Relaxed structures: Fm-3m BaF2(111) on I41/a CaWO4(001)

5 cells of BaF2(111) on 3 of CaWO4(001), with [1-21] along [110]; the film is strained by +1.8% and −2.0% in the plane and +0.2% along its normal. The learned potential PET-MAD placed the film on the substrate, for up to three pairs of terminations. DFT then relaxed up to 6 Å on each side of the interface, with the rest of the substrate held and the rest of the film rigid, and the same atoms of each slab alone.

The interface (30 Ba, 21 Ca, 60 F, 84 O and 21 W atoms), relaxed in r2SCAN+rVV10:
216
Lattice="5.2217 5.2217 0 -10.4434 5.2217 0 0 0 53.76" pbc="T T F"
O -0.893 1.166 6.936
O -4.334 4.069 6.936
O 0.888 4.069 6.936
O -6.114 6.388 6.936
O -0.893 6.388 6.936
O -4.334 9.291 6.936
W -0.005 0.004 7.921
Ca -2.615 2.612 7.945
Ca 2.607 2.612 7.945
W -5.226 5.226 7.921
W -0.005 5.226 7.921
Ca -2.615 7.833 7.945
O -6.515 4.314 8.82
O -1.293 4.314 8.82
O 3.929 4.314 8.82
O -9.156 6.133 8.823
O -3.934 6.133 8.823
O 1.287 6.133 8.823
O -1.254 1.751 9.735
O -3.97 3.473 9.737
O 1.252 3.473 9.737
O -6.475 6.973 9.735
O -1.254 6.973 9.735
O -3.97 8.695 9.737
W -5.223 2.611 10.684
W -0.001 2.611 10.684
Ca -7.834 5.222 10.675
Ca -2.612 5.222 10.675
Ca 2.609 5.222 10.675
W -5.223 7.832 10.684
O 0.816 1.363 11.663
O -6.039 3.86 11.663
O -0.817 3.86 11.663
O -4.405 6.584 11.663
O 0.816 6.584 11.663
O -6.039 9.082 11.663
O -1.793 1.351 12.548
O -3.429 3.87 12.548
O 1.793 3.87 12.548
O -7.014 6.573 12.548
O -1.793 6.573 12.548
O -3.429 9.092 12.548
Ca 0 0 13.526
W -2.611 2.611 13.526
W 2.611 2.611 13.526
Ca -5.222 5.222 13.526
Ca 0 5.222 13.526
W -2.611 7.832 13.526
O 1.351 1.793 14.504
O -6.573 3.429 14.504
O -1.351 3.429 14.504
O -3.87 7.014 14.504
O 1.351 7.014 14.504
O -6.573 8.651 14.504
O -1.351 0.818 15.363
O -3.87 4.404 15.363
O 1.351 4.404 15.363
O -6.573 6.04 15.363
O -1.351 6.04 15.363
O -3.87 9.625 15.363
Ca -5.222 2.611 16.34
Ca 0 2.611 16.34
W -7.832 5.222 16.34
W -2.611 5.222 16.34
W 2.611 5.222 16.34
Ca -5.222 7.832 16.34
O -7.014 3.962 17.318
O -1.793 3.962 17.318
O 3.429 3.962 17.318
O -8.651 6.481 17.318
O -3.429 6.481 17.318
O 1.793 6.481 17.318
O -0.818 1.26 18.177
O -4.403 3.962 18.177
O 0.818 3.962 18.177
O -6.04 6.481 18.177
O -0.818 6.481 18.177
O -4.403 9.184 18.177
W 0 0 19.155
Ca -2.611 2.611 19.155
Ca 2.611 2.611 19.155
W -5.222 5.222 19.155
W 0 5.222 19.155
Ca -2.611 7.832 19.155
O -6.481 4.404 20.133
O -1.26 4.404 20.133
O 3.962 4.403 20.133
O -9.184 6.04 20.133
O -3.962 6.04 20.133
O 1.26 6.04 20.133
O -1.243 1.78 21.024
O -3.991 3.433 21.029
O 1.223 3.439 21.013
O -6.473 7.014 20.984
O -1.208 7.004 21.013
O -3.975 8.663 20.973
W -5.216 2.608 22.029
W -0.002 2.602 22.011
Ca -7.831 5.235 21.951
Ca -2.604 5.216 21.98
Ca 2.611 5.212 21.995
W -5.22 7.838 21.955
O -4.365 6.593 22.913
O -6.072 9.066 22.945
O 0.845 1.337 22.957
O -0.937 3.775 23.002
O -6.09 3.869 22.97
O 0.945 6.649 23.014
O -1.631 6.578 23.721
O -3.464 9.116 23.749
O 1.657 3.86 23.757
O -6.978 6.573 23.8
O -1.73 1.214 23.915
O -3.507 3.97 23.852
W -2.528 7.851 24.634
W -2.597 2.622 24.666
W 2.517 2.591 24.709
Ca -5.256 5.306 24.763
Ca -5.18 10.313 24.781
Ca 0.032 5.268 24.94
O -3.747 7.006 25.599
O 1.416 1.621 25.711
O -1.423 3.407 25.718
O -6.685 3.524 25.721
O -3.742 1.899 25.804
O -6.75 8.597 25.767
F 1.202 4.293 26.615
F -1.141 6.178 26.715
F -5.677 5.557 27.038
F -4.723 9.798 27.026
Ba -5.073 2.938 28.068
Ba 3.182 5.184 28.107
Ba -8.111 6.075 28.126
Ba -4.152 7.341 28.159
Ba -0.937 4.061 28.263
F -2.681 2.325 28.584
F 0.027 1.634 28.974
F -3.383 5.017 28.968
F -6.544 7.991 29.011
F -2.254 8.932 29.001
F 0.737 5.734 29.145
F -5.132 3.053 30.76
F 3.276 5.101 30.756
F -8.191 6.133 30.779
F -4.092 7.257 30.809
F -0.927 4.075 30.914
Ba -0.213 1.653 31.668
Ba -3.354 4.785 31.659
Ba 0.848 5.86 31.71
Ba -6.495 7.933 31.721
Ba -2.289 8.956 31.718
F -2.631 2.373 32.597
F 1.546 3.418 32.597
F -5.764 5.506 32.597
F -1.587 6.551 32.597
F -4.72 9.684 32.597
F -0.222 1.65 34.372
F -3.355 4.783 34.372
F 0.822 5.827 34.372
F -6.488 7.916 34.372
F -2.311 8.96 34.372
Ba -2.645 2.36 35.266
Ba 1.532 3.404 35.266
Ba -5.778 5.493 35.266
Ba -1.601 6.537 35.266
Ba -4.734 9.67 35.266
F -5.068 3.07 36.159
F -0.891 4.114 36.159
F 3.287 5.158 36.159
F -8.201 6.203 36.159
F -4.024 7.247 36.159
F -2.659 2.346 37.934
F 1.518 3.391 37.934
F -5.792 5.479 37.934
F -1.615 6.524 37.934
F -4.748 9.657 37.934
Ba -5.082 3.056 38.828
Ba -0.905 4.101 38.828
Ba 3.273 5.145 38.828
Ba -8.215 6.189 38.828
Ba -4.038 7.234 38.828
F -0.194 1.677 39.721
F -7.505 3.766 39.721
F -3.327 4.81 39.721
F 0.85 5.855 39.721
F -6.46 7.943 39.721
F -5.096 3.042 41.496
F -0.918 4.087 41.496
F 3.259 5.131 41.496
F -8.229 6.176 41.496
F -4.051 7.22 41.496
Ba -0.209 1.667 42.402
Ba -3.342 4.8 42.402
Ba 0.835 5.844 42.402
Ba -6.475 7.933 42.402
Ba -2.298 8.977 42.402
F -2.625 2.38 43.316
F 1.552 3.425 43.316
F -5.758 5.513 43.316
F -1.581 6.558 43.316
F -4.714 9.691 43.316
F -0.218 1.653 45.047
F -3.351 4.786 45.047
F 0.827 5.83 45.047
F -6.484 7.919 45.047
F -2.306 8.963 45.047
Ba -2.642 2.361 45.962
Ba 1.535 3.405 45.962
Ba -5.775 5.494 45.962
Ba -1.598 6.538 45.962
Ba -4.731 9.672 45.962
F -5.066 3.071 46.792
F -0.889 4.115 46.792
F 3.289 5.159 46.792
F -8.199 6.204 46.792
F -4.022 7.248 46.792

The strained slab of Fm-3m BaF2(111) alone (30 Ba and 60 F atoms), relaxed in r2SCAN+rVV10:
90
Lattice="5.2217 5.2217 0 -10.4434 5.2217 0 0 0 33.6" pbc="T T F"
F -2.658 2.338 7.055
F 1.52 3.384 7.057
F -5.791 5.473 7.055
F -1.611 6.516 7.056
F -4.747 9.648 7.056
Ba -5.087 3.044 7.887
Ba -0.908 4.089 7.889
Ba 3.267 5.133 7.888
Ba -8.22 6.178 7.888
Ba -4.043 7.224 7.886
F -0.198 1.665 8.801
F -7.507 3.758 8.799
F -3.33 4.798 8.801
F 0.85 5.845 8.799
F -6.46 7.932 8.8
F -5.099 3.036 10.531
F -0.919 4.081 10.529
F 3.258 5.124 10.531
F -8.23 6.169 10.531
F -4.052 7.214 10.53
Ba -0.208 1.658 11.446
Ba -3.342 4.792 11.446
Ba 0.837 5.836 11.446
Ba -6.472 7.923 11.445
Ba -2.296 8.968 11.446
F -2.625 2.374 12.35
F 1.552 3.418 12.35
F -5.758 5.507 12.35
F -1.581 6.551 12.35
F -4.714 9.684 12.35
F -0.217 1.65 14.125
F -3.35 4.783 14.125
F 0.828 5.827 14.125
F -6.483 7.916 14.125
F -2.305 8.961 14.125
Ba -2.64 2.36 15.019
Ba 1.538 3.405 15.019
Ba -5.773 5.493 15.019
Ba -1.595 6.538 15.019
Ba -4.728 9.671 15.019
F -5.062 3.07 15.912
F -0.885 4.114 15.912
F 3.293 5.159 15.912
F -8.195 6.203 15.912
F -4.018 7.247 15.912
F -2.653 2.346 17.687
F 1.524 3.391 17.687
F -5.786 5.479 17.687
F -1.609 6.524 17.687
F -4.742 9.657 17.687
Ba -5.076 3.056 18.581
Ba -0.899 4.101 18.581
Ba 3.278 5.145 18.581
Ba -8.209 6.189 18.581
Ba -4.032 7.234 18.581
F -0.189 1.677 19.474
F -7.499 3.766 19.474
F -3.322 4.81 19.474
F 0.856 5.855 19.474
F -6.455 7.944 19.474
F -5.09 3.043 21.249
F -0.913 4.087 21.249
F 3.265 5.131 21.249
F -8.223 6.176 21.249
F -4.046 7.22 21.249
Ba -0.204 1.667 22.155
Ba -3.337 4.8 22.155
Ba 0.841 5.845 22.155
Ba -6.47 7.933 22.155
Ba -2.292 8.978 22.155
F -2.619 2.381 23.069
F 1.558 3.425 23.069
F -5.752 5.514 23.069
F -1.575 6.558 23.069
F -4.708 9.691 23.069
F -0.212 1.653 24.8
F -3.345 4.786 24.8
F 0.832 5.831 24.8
F -6.478 7.919 24.8
F -2.301 8.964 24.8
Ba -2.636 2.361 25.715
Ba 1.541 3.406 25.715
Ba -5.769 5.494 25.715
Ba -1.592 6.539 25.715
Ba -4.725 9.672 25.715
F -5.06 3.071 26.545
F -0.883 4.115 26.545
F 3.294 5.159 26.545
F -8.193 6.204 26.545
F -4.016 7.248 26.545
